Relaxed crystal structures

NaZn(CO3)(OH) (Pc), relaxed in r2SCAN+rVV10:
{"group": "Pc", "cell": {"a": 3.337, "b": 5.417, "c": 9.192, "beta": 98.24}, "sites": [["Na", "2a", 0, 0.1665, 0], ["Zn", "2a", 0.4249, 0.3419, 0.3856], ["H", "2a", 0.8189, 0.086, 0.2574], ["C", "2a", 0.4616, 0.2859, 0.6758], ["O", "2a", 0.3899, 0.4749, 0.59], ["O", "2a", 0.4531, 0.3103, 0.8153], ["O", "2a", 0.5411, 0.077, 0.622], ["O", "2a", 0.9101, 0.1843, 0.3458]]}

NaAl(CO3)(OH)2 (Imma), relaxed in r2SCAN+rVV10:
{"group": "Imma", "cell": {"a": 6.657, "b": 5.559, "c": 10.368}, "sites": [["Na", "4d", 0.25, 0.75, 0.25], ["Al", "4b", 0, 0, 0.5], ["C", "4e", 0, 0.25, 0.2517], ["O", "4e", 0, 0.25, 0.1304], ["O", "8h", 0, 0.0477, 0.3147], ["O", "8i", 0.1842, 0.25, 0.5258], ["H", "8i", 0.3032, 0.25, 0.4698]]}

NaBe(CO3)(OH) (P21), relaxed in r2SCAN+rVV10:
{"group": "P2_1", "cell": {"a": 4.339, "b": 5.093, "c": 6.858, "beta": 93.34}, "sites": [["Na", "2a", 0.123, 0.394, 0.6381], ["Be", "2a", -0.0221, 0.401, 0.1135], ["C", "2a", 0.5172, 0.4096, 0.3246], ["O", "2a", 0.2279, 0.4626, 0.2929], ["O", "2a", 0.6582, 0.2735, 0.192], ["O", "2a", 0.6601, 0.4891, 0.4767], ["O", "2a", 0.1278, 0.1896, -0.0294], ["H", "2a", 0.3432, 1.1871, 0.0225]]}

NaH2BCO5 (P21), relaxed in r2SCAN+rVV10:
{"group": "P2_1", "cell": {"a": 4.212, "b": 5.94, "c": 7.632, "beta": 104.54}, "sites": [["Na", "2a", 0.0829, 0.396, 0.6896], ["B", "2a", 0.7863, 0.4217, 0.2046], ["C", "2a", 0.364, 0.4286, 0.3991], ["O", "2a", 0.0429, 0.45, 0.3794], ["O", "2a", 0.4542, 0.4246, 0.249], ["O", "2a", 0.5399, 0.4158, 0.5547], ["O", "2a", 0.8015, 0.2043, 0.1243], ["O", "2a", 0.7942, 0.6155, 0.0925], ["H", "2a", -0.0511, 0.1921, 0.0431], ["H", "2a", 0.5767, 0.6421, 0.0091]]}

NaGa(CO3)(OH)2 (Imma), relaxed in r2SCAN+rVV10:
{"group": "Imma", "cell": {"a": 6.598, "b": 5.71, "c": 10.576}, "sites": [["Na", "4d", 0.25, 0.75, 0.25], ["Ga", "4b", 0, 0, 0.5], ["C", "4e", 0, 0.25, 0.2497], ["O", "4e", 0, 0.25, 0.1308], ["O", "8h", 0, 0.0521, 0.3108], ["O", "8i", 0.1945, 0.25, 0.5309], ["H", "8i", 0.3081, 0.25, 0.4704]]}

NaH2BCO5 (P-1), relaxed in r2SCAN+rVV10:
{"group": "P-1", "cell": {"a": 4.202, "b": 6.024, "c": 8.348, "alpha": 68.78, "beta": 101.92, "gamma": 86.12}, "sites": [["Na", "2i", 0.0864, 0.665, 0.6942], ["B", "2i", 0.7909, 0.8969, 0.2152], ["C", "2i", 0.3683, 0.802, 0.4063], ["O", "2i", 0.0447, 0.8275, 0.3863], ["O", "2i", 0.4603, 0.8688, 0.2594], ["O", "2i", 0.5446, 0.7195, 0.5591], ["O", "2i", 0.8251, 0.7353, 0.1255], ["O", "2i", 0.7812, 0.149, 0.1098], ["H", "2i", 0.9661, 0.7865, 0.0424], ["H", "2i", 0.5676, 0.209, 0.0216]]}

NaH2BCO5 (P-1), relaxed in r2SCAN+rVV10:
{"group": "P-1", "cell": {"a": 5.067, "b": 6.876, "c": 7.539, "alpha": 134.14, "beta": 97.52, "gamma": 72.9}, "sites": [["Na", "2i", 0.7463, 0.362, 0.7284], ["B", "2i", 0.8124, 0.0614, 0.2161], ["C", "2i", 0.8406, 0.3519, 0.144], ["O", "2i", 0.6967, 0.3041, 0.2343], ["O", "2i", 0.1042, 0.2061, 1.063], ["O", "2i", 0.7312, 0.5344, 0.139], ["O", "2i", 0.5867, 0.0572, 0.3073], ["O", "2i", 0.0442, 0.0877, 0.3565], ["H", "2i", 0.2034, 0.1145, 0.3228], ["H", "2i", 0.6377, 0.8847, 0.2719]]}
